Relaxed point defects in Ca2GeO4 (Pnma)

Each is one defect in a periodic cell, named by the atoms that it adds and removes. Nearby atoms may have rearranged, and its site needn't be the most stable one. Unless it was free, the lattice is the bulk crystal's, which may come from another functional.

One interstitial Si atom (Ca32Ge16O64Si, charge +2), loosely relaxed in r2SCAN:
113
Lattice="0 -6.7777 -10.4765 0 6.7777 -10.4765 11.3875 -6.7777 0" pbc="T T T"
O 1.894 -0.261 -19.468
Ge 1.132 -1.665 -18.676
Ge 7.775 -5.595 -18.415
Ca 5.723 -3.38 -18.422
Si 10.347 -4.972 -17.982
O 9.321 -6.266 -17.446
O 0.41 1.616 -17.286
O 9.616 -3.71 -17.238
O 6.795 -1.745 -17.11
O 6.331 -5.324 -16.92
O 3.999 -3.68 -16.874
O 1.097 -1.684 -16.916
O 3.817 0.294 -16.836
Ge 4.668 -5.112 -16.071
Ca 0.054 -3.405 -15.708
Ca 3.243 -1.706 -15.747
Ca 0.125 0.008 -15.668
Ca 8.278 -5.01 -15.455
Ge 6.822 -1.675 -15.35
O 7.639 -7.052 -14.618
O 5.199 -1.669 -14.581
O 10.393 -5.096 -14.483
O 7.588 -3.078 -14.542
O 4.778 -5.051 -14.332
O 10.908 -8.462 -14.239
O 1.924 -3.113 -14.235
O 1.92 -0.293 -14.232
Ge 1.142 -1.709 -13.456
Ca 8.933 -8.445 -13.084
Ca 5.768 -6.749 -13.088
Ca 2.569 -5.102 -13.137
Ca 5.728 -3.342 -13.053
Ca 5.732 0.03 -13.094
Ca 2.551 1.691 -13.115
Ca 8.933 -1.652 -13.035
Ge 10.357 -5.073 -12.711
O 9.631 -10.405 -12.012
O 9.559 -3.663 -11.963
O 0.591 1.718 -11.952
O 6.816 -8.437 -11.903
O 9.579 -6.486 -11.947
O 0.612 -5.076 -11.937
O 6.842 -1.629 -11.821
O 1.094 -1.691 -11.7
O 1.054 5.114 -11.662
O 3.892 -6.497 -11.635
O 6.279 -5.046 -11.57
O 3.856 -3.696 -11.631
O 3.871 0.27 -11.607
O 6.24 1.733 -11.593
O 3.831 3.105 -11.595
Ge 4.639 -5.089 -10.829
Ge 4.609 1.696 -10.833
Ca 3.19 -1.739 -10.58
Ca 3.202 -8.444 -10.528
Ca 0.05 -3.36 -10.453
Ca 0.078 0.018 -10.461
Ca 0.028 3.414 -10.454
Ca 0.011 -6.739 -10.422
Ca 8.266 -5.089 -10.441
Ge 6.832 -8.385 -10.146
Ge 6.816 -1.743 -10.082
O 7.648 -9.783 -9.407
O 5.2 -8.46 -9.388
O 5.173 -1.837 -9.41
O 7.579 -6.997 -9.311
O 7.655 -3.095 -9.303
O 10.373 -5.078 -9.239
O 7.529 -0.293 -9.182
O 10.333 -11.779 -9.124
O 4.652 -5.107 -9.068
O 4.648 1.649 -9.066
O 1.91 -3.115 -8.993
O 2.023 -0.305 -8.95
O 1.905 3.708 -8.979
O 10.935 -8.426 -8.949
O 10.868 -1.667 -8.919
Ge 1.179 -1.692 -8.196
Ca 2.536 -5.081 -7.897
Ca 5.187 -0.248 -7.872
Ca 2.507 1.76 -7.89
Ca 8.925 -8.448 -7.83
Ca 5.705 -6.803 -7.833
Ca 5.764 -3.481 -7.834
Ca 8.923 -1.862 -7.772
Ge 10.326 -5.121 -7.482
O 9.558 -6.518 -6.691
O 9.548 -3.721 -6.682
O 6.745 -1.662 -6.674
O 0.572 1.686 -6.738
O 3.87 -3.669 -6.376
O 1.128 -1.73 -6.438
O 6.256 -5.127 -6.319
O 3.733 0.319 -6.279
Ge 4.616 -5.089 -5.578
Ca 8.246 -5.096 -5.161
Ca 0.055 -3.386 -5.224
Ca 3.19 -1.736 -5.195
Ca 0.066 -0.014 -5.235
Ge 6.819 -1.673 -4.905
O 7.608 -7.062 -4.08
O 7.585 -3.081 -4.121
O 5.2 -1.637 -4.132
O 10.406 -5.098 -4.02
O 4.652 -5.061 -3.822
O 10.882 -8.484 -3.737
O 1.886 -3.111 -3.72
O 1.9 -0.3 -3.725
Ge 1.109 -1.695 -2.942
Ca 5.689 -3.343 -2.626
Ge 10.401 -5.073 -2.27
O 9.561 -6.431 -1.456
Ca 8.252 -4.868 -0.187

One interstitial Si atom (Ca32Ge16O64Si, charge +4), loosely relaxed in r2SCAN:
113
Lattice="0 -6.7777 -10.4765 0 6.7777 -10.4765 11.3875 -6.7777 0" pbc="T T T"
O 1.924 -0.254 -19.469
O 7.564 -4.111 -19.221
Ge 1.133 -1.631 -18.664
Ca 5.58 -3.222 -18.57
Ge 7.549 -5.624 -18.386
Si 10.295 -4.904 -18.038
O 9.096 -6.114 -17.579
O 0.314 1.531 -17.307
O 9.675 -3.638 -17.223
O 6.331 -5.367 -17.066
O 6.791 -1.771 -17.122
O 4.022 -3.624 -16.924
O 1.119 -1.666 -16.905
O 3.843 0.31 -16.791
Ge 4.658 -5.055 -16.133
Ca 0.067 -3.385 -15.702
Ca 3.254 -1.681 -15.728
Ca 0.194 0.023 -15.622
Ca 8.304 -4.99 -15.466
Ge 6.846 -1.684 -15.362
O 7.592 -7.025 -14.675
O 5.225 -1.704 -14.573
O 10.381 -5.11 -14.471
O 7.613 -3.081 -14.541
O 4.898 -4.992 -14.409
O 10.938 -8.449 -14.223
O 1.967 -3.102 -14.221
O 1.963 -0.289 -14.204
Ge 1.17 -1.704 -13.444
Ca 5.658 -6.797 -13.27
Ca 2.558 -5.102 -13.172
Ca 8.946 -8.428 -13.107
Ca 5.785 -3.317 -13.093
Ca 5.723 0.043 -13.124
Ca 2.557 1.707 -13.093
Ca 8.963 -1.637 -13.047
Ge 10.348 -5.071 -12.7
O 9.613 -10.408 -12.021
O 6.844 -8.408 -11.956
O 0.64 -5.027 -11.953
O 9.572 -6.471 -11.906
O 9.527 -3.669 -11.949
O 0.582 1.742 -11.946
O 6.856 -1.597 -11.814
O 3.777 -6.547 -11.69
O 1.124 -1.691 -11.689
O 1.046 5.121 -11.665
O 4.108 -3.802 -11.621
O 3.886 0.238 -11.597
O 6.244 1.717 -11.601
O 3.851 3.099 -11.578
O 6.288 -5.778 -11.174
Ge 4.616 1.673 -10.837
Ge 4.55 -5.268 -10.738
Ca 3.148 -8.484 -10.551
Ca 3.204 -1.807 -10.629
Ge 6.593 -7.545 -10.465
Ca 0.037 -3.337 -10.462
Ca 0.12 0.028 -10.463
Ca 0.031 3.451 -10.454
Ca 0.063 -6.696 -10.424
Ca 8.406 -5.008 -10.341
Ge 6.777 -1.681 -10.081
O 5.255 -8.212 -9.509
O 5.151 -1.871 -9.437
O 7.768 -7.069 -9.258
O 7.672 -3.001 -9.324
O 10.349 -11.737 -9.17
O 10.434 -5.058 -9.219
O 7.397 -0.138 -9.178
O 4.608 1.663 -9.065
O 4.596 -5.157 -8.995
O 1.921 -3.153 -9.018
O 1.901 3.736 -8.976
O 10.982 -8.39 -8.94
O 10.868 -1.618 -8.903
O 2.179 -0.366 -8.898
Ge 1.23 -1.72 -8.197
Ca 4.887 -0.304 -7.94
Ca 2.461 1.796 -7.907
Ca 8.967 -8.448 -7.786
Ca 2.491 -5.095 -7.845
Ca 5.743 -3.47 -7.833
Ca 8.931 -1.841 -7.759
Ca 5.737 -6.784 -7.693
Ge 10.345 -5.112 -7.46
O 9.561 -6.511 -6.69
O 9.552 -3.705 -6.694
O 6.716 -1.618 -6.734
O 0.583 1.693 -6.715
O 3.852 -3.654 -6.383
O 1.151 -1.759 -6.441
O 6.261 -5.071 -6.291
O 3.68 0.382 -6.224
Ge 4.613 -5.044 -5.554
Ca 0.067 -3.405 -5.225
Ca 3.166 -1.755 -5.185
Ca 0.084 -0.025 -5.239
Ca 8.27 -5.081 -5.148
Ge 6.825 -1.681 -4.963
O 7.62 -3.053 -4.153
O 5.2 -1.698 -4.191
O 7.614 -7.064 -4.1
O 10.432 -5.087 -4.032
O 4.654 -5.03 -3.802
O 10.893 -8.496 -3.749
O 1.896 -3.115 -3.71
O 1.912 -0.302 -3.72
Ge 1.111 -1.698 -2.943
Ca 5.727 -3.348 -2.613
Ge 10.429 -5.052 -2.285
O 9.624 -6.444 -1.482
Ca 8.282 -4.989 -0.258

One interstitial Si atom (Ca32Ge16O64Si), loosely relaxed in r2SCAN:
113
Lattice="0 -6.7777 -10.4765 0 6.7777 -10.4765 11.3875 -6.7777 0" pbc="T T T"
O 1.868 -0.297 -19.488
Ge 1.103 -1.705 -18.691
Ca 5.727 -3.451 -18.413
Ge 10.293 -5.087 -17.969
O 9.529 -6.489 -17.171
O 9.494 -3.681 -17.21
O 0.54 1.703 -17.219
O 6.774 -1.721 -17.087
O 6.259 -5.127 -16.909
O 1.111 -1.722 -16.931
O 3.855 0.201 -16.888
O 3.978 -3.629 -16.838
Ca 8.2 -5.084 -15.672
Ca 0.184 -3.499 -15.704
Ca 11.286 -3.392 -15.714
Ca 3.229 -1.683 -15.72
Ca 0.004 -0.027 -15.735
Ge 5.192 -4.312 -15.626
Ge 6.866 -1.625 -15.326
O 7.488 -7.062 -14.584
O 4.077 -5.57 -14.55
O 10.315 -5.113 -14.499
O 7.762 -2.96 -14.538
O 5.235 -1.571 -14.541
O 10.864 -8.514 -14.234
O 1.951 -3.005 -14.15
O 1.837 -0.233 -14.245
Ge 1.08 -1.631 -13.434
Ca 5.561 -6.809 -13.178
Ca 8.869 -8.443 -13.082
Ca 5.76 0.069 -13.063
Ca 2.516 1.654 -13.119
Ca 5.866 -3.26 -13.006
Ca 8.947 -1.623 -13.025
Ca 2.457 -4.875 -12.931
Ge 10.297 -5.08 -12.74
O 9.474 -10.424 -11.957
O 9.52 -6.485 -11.962
O 9.53 -3.652 -11.987
O 0.535 1.707 -11.969
O 6.722 -8.434 -11.918
O 0.488 -5.046 -11.942
O 6.818 -1.589 -11.812
O 6.231 -5.115 -11.703
O 1.037 -1.658 -11.672
O 1.091 5.11 -11.74
O 3.778 -6.447 -11.603
O 3.921 -3.624 -11.614
O 3.834 0.278 -11.625
O 3.806 3.094 -11.616
O 6.216 1.727 -11.522
Ge 4.646 -5.082 -10.856
Ge 4.565 1.689 -10.809
Ca 11.386 -13.544 -10.467
Ca 11.314 -10.119 -10.452
Ca 3.189 -8.47 -10.518
Ca 8.178 -5.068 -10.487
Ca 11.376 -3.374 -10.479
Ca 3.179 -1.664 -10.496
Ca 11.374 -6.74 -10.438
Ca 8.193 1.688 -10.382
Ge 6.801 -8.452 -10.161
Ge 6.78 -1.619 -10.047
O 7.603 -9.842 -9.378
O 5.174 -8.493 -9.397
O 7.558 -7.044 -9.368
O 7.564 -3.072 -9.356
O 10.208 -5.036 -9.33
O 5.14 -1.695 -9.321
O 10.325 -11.861 -9.25
O 7.519 -0.229 -9.228
O 4.691 -5.111 -9.104
O 4.563 1.66 -9.054
O 10.845 -8.441 -8.952
O 1.856 -3.1 -9.006
O 10.852 -1.687 -8.96
O 1.871 -0.274 -8.985
O 1.879 3.681 -9.021
Ge 1.1 -1.685 -8.208
Ca 5.717 -6.832 -7.871
Ca 2.514 -5.113 -7.94
Ca 5.753 -3.442 -7.881
Ca 8.86 -8.463 -7.822
Ca 8.856 -1.658 -7.785
Ca 2.516 1.753 -7.82
Ca 5.476 -0.035 -7.675
Ge 10.165 -5.022 -7.569
O 0.426 1.727 -6.932
O 9.446 -6.453 -6.756
O 9.46 -3.63 -6.707
O 6.715 -1.735 -6.627
O 3.865 -3.835 -6.483
O 1.008 -1.76 -6.45
O 6.271 -5.148 -6.363
O 3.509 -0.04 -6.301
Ge 4.645 -5.192 -5.62
Ca 11.337 -6.742 -5.355
Ca 3.183 -2.109 -5.323
Ca 8.23 -5.034 -5.188
Si 2.779 0.752 -5.044
Ge 6.762 -1.727 -4.872
O 7.618 -6.977 -4.072
O 7.57 -3.101 -4.07
O 5.122 -1.807 -4.137
O 10.344 -5.092 -4.006
O 4.633 -5.081 -3.863
O 10.923 -8.377 -3.754
O 1.805 -3.221 -3.779
O 2.114 -0.455 -3.838
Ge 1.144 -1.76 -3.012
Ca 5.714 -3.407 -2.591
Ge 10.253 -5.052 -2.251
O 9.508 -6.455 -1.437

One interstitial Si atom (Ca32Ge16O64Si, charge +1, atomic moments summing to 0.6 μB), loosely relaxed in r2SCAN:
113
Lattice="0 -6.7777 -10.4765 0 6.7777 -10.4765 11.3875 -6.7777 0" pbc="T T T"
Ca 11.33 -6.769 -20.9
O 1.88 -0.266 -19.473
Ge 1.137 -1.682 -18.689
Ge 7.84 -5.991 -18.585
Ca 5.792 -3.461 -18.354
Si 10.375 -4.973 -18.023
O 9.47 -6.346 -17.541
O 9.613 -3.737 -17.264
O 0.436 1.659 -17.279
O 6.81 -1.737 -17.105
O 3.823 -3.599 -16.865
O 1.076 -1.671 -16.93
O 3.82 0.329 -16.837
O 6.14 -5.113 -16.693
Ge 4.506 -4.986 -15.981
Ca 0.083 -3.401 -15.716
Ca 3.215 -1.648 -15.748
Ca 0.046 0.01 -15.712
Ca 8.198 -5.005 -15.601
Ge 6.822 -1.685 -15.346
O 7.636 -7.062 -14.626
O 5.191 -1.671 -14.593
O 10.33 -5.097 -14.507
O 7.596 -3.084 -14.542
O 1.88 -0.255 -14.258
O 10.895 -8.458 -14.236
O 4.603 -5.01 -14.23
O 1.918 -3.087 -14.221
Ge 1.135 -1.676 -13.461
Ca 8.922 -8.439 -13.069
Ca 5.734 -6.735 -13.116
Ca 2.542 -5.085 -13.09
Ca 5.703 -3.35 -13.059
Ca 5.737 0.029 -13.091
Ca 2.551 1.694 -13.117
Ca 8.917 -1.658 -13.038
Ge 10.323 -5.076 -12.738
O 9.665 -10.377 -12.009
O 9.549 -3.669 -11.959
O 0.568 1.705 -11.99
O 6.779 -8.422 -11.887
O 9.567 -6.489 -11.95
O 0.605 -5.087 -11.926
O 6.807 -1.682 -11.872
O 1.142 -1.656 -11.702
O 1.045 5.097 -11.656
O 3.879 -6.497 -11.613
O 6.267 -5.063 -11.583
O 3.862 -3.666 -11.566
O 3.869 0.285 -11.616
O 6.253 1.715 -11.562
O 3.842 3.096 -11.573
Ge 4.639 -5.091 -10.82
Ge 4.621 1.685 -10.801
Ca 3.206 -8.451 -10.51
Ca 0.121 -3.356 -10.471
Ca 3.257 -1.68 -10.519
Ca 0.072 0.014 -10.474
Ca 0.036 3.383 -10.469
Ca 8.25 -5.112 -10.447
Ge 6.803 -8.402 -10.124
Ge 6.917 -1.726 -10.129
O 8.083 -0.439 -9.588
O 7.642 -9.79 -9.4
O 5.313 -1.613 -9.36
O 5.187 -8.492 -9.342
O 7.561 -7.006 -9.307
O 7.607 -3.155 -9.318
O 10.466 -11.741 -9.161
O 10.361 -5.095 -9.237
O 4.653 -5.106 -9.06
O 10.938 -8.438 -8.962
O 1.963 -3.074 -8.979
O 1.988 -0.276 -8.958
O 4.647 1.627 -9.037
O 1.913 3.696 -8.999
O 10.884 -1.731 -8.938
Ge 1.176 -1.675 -8.194
Ca 2.523 -5.078 -7.898
Ca 5.732 -3.438 -7.874
Ca 2.508 1.77 -7.889
Ca 8.926 -8.48 -7.841
Ca 5.701 -6.808 -7.818
Ca 8.953 -1.955 -7.809
Ca 5.254 -0.155 -7.634
Ge 10.329 -5.155 -7.479
O 9.565 -6.552 -6.687
O 9.555 -3.76 -6.667
O 0.572 1.672 -6.74
O 6.763 -1.748 -6.642
O 3.859 -3.638 -6.376
O 1.114 -1.725 -6.436
O 6.256 -5.09 -6.334
O 3.626 0.387 -6.195
Ge 4.621 -5.052 -5.586
Ca 8.244 -5.101 -5.161
Ca 0.025 -3.394 -5.231
Ca 3.169 -1.714 -5.176
Ca 0.075 -0.012 -5.223
Ge 6.832 -1.707 -4.879
O 7.597 -7.059 -4.085
O 7.591 -3.106 -4.071
O 5.199 -1.66 -4.128
O 10.424 -5.072 -4.038
O 4.659 -5.051 -3.826
O 10.869 -8.489 -3.736
O 1.876 -3.112 -3.719
O 1.883 -0.299 -3.695
Ge 1.092 -1.704 -2.935
Ca 5.69 -3.351 -2.595
Ge 10.41 -5.048 -2.286
O 9.564 -6.415 -1.526
Ca 8.3 -4.863 -0.161

One interstitial Si atom (Ca32Ge16O64Si, charge +3, atomic moments summing to 0.8 μB), loosely relaxed in r2SCAN:
113
Lattice="0 -6.7777 -10.4765 0 6.7777 -10.4765 11.3875 -6.7777 0" pbc="T T T"
O 1.923 -0.257 -19.469
O 7.6 -4.22 -19.174
Ge 1.135 -1.639 -18.67
Ca 5.649 -3.295 -18.489
Ge 7.473 -5.808 -18.409
Si 10.278 -4.916 -18.038
O 9.135 -6.129 -17.569
O 0.318 1.544 -17.302
O 9.698 -3.623 -17.224
O 6.809 -1.742 -17.117
O 6.278 -5.114 -16.857
O 3.927 -3.584 -16.901
O 1.101 -1.66 -16.911
O 3.838 0.335 -16.793
Ge 4.62 -4.988 -16.073
Ca 0.067 -3.379 -15.705
Ca 3.233 -1.654 -15.735
Ca 0.131 0.019 -15.646
Ca 8.285 -4.965 -15.534
Ge 6.847 -1.678 -15.358
O 7.586 -7.018 -14.67
O 5.216 -1.691 -14.59
O 10.37 -5.101 -14.478
O 7.605 -3.076 -14.536
O 4.739 -4.982 -14.32
O 10.925 -8.453 -14.215
O 1.958 -3.082 -14.219
O 1.926 -0.265 -14.222
Ge 1.161 -1.686 -13.444
Ca 5.645 -6.786 -13.278
Ca 2.55 -5.095 -13.169
Ca 8.939 -8.43 -13.098
Ca 5.747 -3.322 -13.109
Ca 8.953 -1.649 -13.05
Ca 5.733 0.036 -13.114
Ca 2.563 1.709 -13.106
Ge 10.348 -5.074 -12.71
O 9.615 -10.405 -12.014
O 6.83 -8.41 -11.962
O 0.637 -5.024 -11.951
O 0.586 1.738 -11.959
O 9.584 -6.48 -11.914
O 9.535 -3.674 -11.944
O 6.833 -1.678 -11.882
O 3.762 -6.554 -11.677
O 1.148 -1.678 -11.687
O 1.048 5.113 -11.663
O 4.101 -3.794 -11.582
O 3.876 0.254 -11.614
O 6.249 1.704 -11.583
O 3.858 3.097 -11.582
O 6.273 -5.802 -11.164
Ge 4.618 1.672 -10.825
Ge 4.541 -5.276 -10.73
Ca 3.241 -1.776 -10.599
Ca 3.155 -8.498 -10.536
Ge 6.578 -7.573 -10.456
Ca 0.053 -3.337 -10.463
Ca 0.139 0.032 -10.46
Ca 0.038 3.44 -10.461
Ca 0.038 -6.704 -10.425
Ca 8.404 -5.038 -10.352
Ge 6.864 -1.695 -10.137
O 5.261 -8.256 -9.485
O 7.813 -0.295 -9.45
O 5.231 -1.752 -9.443
O 7.77 -7.093 -9.268
O 7.625 -3.098 -9.346
O 10.4 -11.729 -9.17
O 10.434 -5.064 -9.222
O 4.586 1.655 -9.056
O 4.579 -5.164 -8.987
O 1.944 -3.129 -9.011
O 1.9 3.728 -8.981
O 10.98 -8.393 -8.946
O 10.879 -1.642 -8.921
O 2.142 -0.338 -8.908
Ge 1.225 -1.707 -8.197
Ca 5.737 -3.45 -7.881
Ca 4.919 -0.276 -7.851
Ca 2.472 1.809 -7.879
Ca 8.97 -8.462 -7.787
Ca 2.471 -5.089 -7.838
Ca 8.928 -1.848 -7.823
Ca 5.721 -6.792 -7.694
Ge 10.341 -5.111 -7.463
O 9.558 -6.512 -6.694
O 9.55 -3.701 -6.702
O 6.713 -1.625 -6.73
O 0.574 1.694 -6.71
O 3.849 -3.628 -6.388
O 1.149 -1.742 -6.44
O 6.259 -5.051 -6.317
O 3.657 0.421 -6.184
Ge 4.618 -5.017 -5.566
Ca 8.263 -5.074 -5.162
Ca 0.075 -3.413 -5.236
Ca 3.162 -1.728 -5.179
Ca 0.072 -0.021 -5.233
Ge 6.828 -1.676 -4.958
O 7.622 -3.051 -4.151
O 5.201 -1.703 -4.187
O 7.611 -7.051 -4.102
O 10.429 -5.071 -4.04
O 10.888 -8.507 -3.754
O 4.668 -5.029 -3.813
O 1.903 -3.107 -3.711
O 1.893 -0.299 -3.713
Ge 1.101 -1.701 -2.942
Ca 5.735 -3.359 -2.606
Ge 10.429 -5.042 -2.29
O 9.64 -6.451 -1.52
Ca 8.306 -5.026 -0.218
